Relaxed point defects in Ta3Ge (I-4)

Each is one defect in a periodic cell, named by the atoms that it adds and removes. Nearby atoms may have rearranged, and its site needn't be the most stable one. Unless it was free, the lattice is the bulk crystal's, which may come from another functional.

One interstitial N atom (Ge16NTa48), relaxed in r2SCAN with the lattice free:
65
Lattice="0.0666 0.0022 10.3307 0.008 -10.3295 -0.0022 10.4095 -0.008 0.0667" pbc="T T T"
Ta 1.977 -7.372 0.048
Ta 1.073 -4.315 0.105
Ta 9.415 -6.01 0.154
Ge 2.192 -10.063 1.244
Ta 3.732 -5.299 1.209
Ge 8.226 -0.274 1.213
Ta 6.743 -4.98 1.312
Ta 10.249 -8.85 1.37
Ge 5.516 -7.304 1.391
Ge 4.96 -3.001 1.391
Ta 0.129 -1.489 1.404
Ta 0.895 -6.177 2.468
Ta 9.55 -4.139 2.539
Ta 2.26 -3.171 2.544
Ta 3.252 -8.098 2.634
Ta 8.209 -7.113 2.558
Ta 7.211 -2.234 2.629
Ta 6.263 -9.447 2.7
Ta 4.217 -0.848 2.708
Ta 1.538 -10.16 3.821
Ge 3.045 -5.419 3.782
Ta 8.932 -0.151 3.807
Ta 5.361 -6.646 3.945
Ge 7.404 -4.919 3.868
Ta 5.083 -3.666 3.948
Ge 10.156 -8.173 3.987
Ge 0.316 -2.14 4.005
Ta 4.354 -9.284 5.08
Ta 7.471 -8.327 5.107
Ta 2.987 -1.952 5.115
Ta 6.076 -1.003 5.08
Ta 1.999 -7.377 5.189
Ta 8.412 -2.906 5.194
Ta 9.433 -6.035 5.315
Ta 1.054 -4.298 5.278
Ge 8.231 -0.193 6.35
Ge 2.203 -10.082 6.395
Ta 3.753 -5.329 6.371
Ta 6.769 -4.957 6.476
Ge 4.923 -3.006 6.531
Ta 10.304 -8.857 6.561
Ge 5.554 -7.299 6.554
Ta 0.092 -1.53 6.63
Ta 0.943 -6.201 7.621
Ta 8.238 -7.129 7.713
Ta 9.557 -4.121 7.692
Ta 2.3 -3.217 7.685
Ta 3.281 -8.095 7.779
Ta 7.111 -2.125 7.764
Ta 6.282 -9.448 7.882
Ta 4.223 -0.845 7.861
N 9.098 -2.167 8.345
Ge 3.094 -5.447 8.943
Ta 1.591 -10.105 9.008
Ta 9.023 -0.182 8.992
Ta 5.396 -6.674 9.126
Ge 7.43 -4.948 9.056
Ta 5.1 -3.677 9.103
Ge 10.191 -8.142 9.155
Ge 0.635 -2.112 9.259
Ta 4.4 -9.292 10.248
Ta 6.144 -1.006 10.241
Ta 7.524 -8.331 10.294
Ta 8.59 -2.909 10.331
Ta 3.127 -1.921 10.322
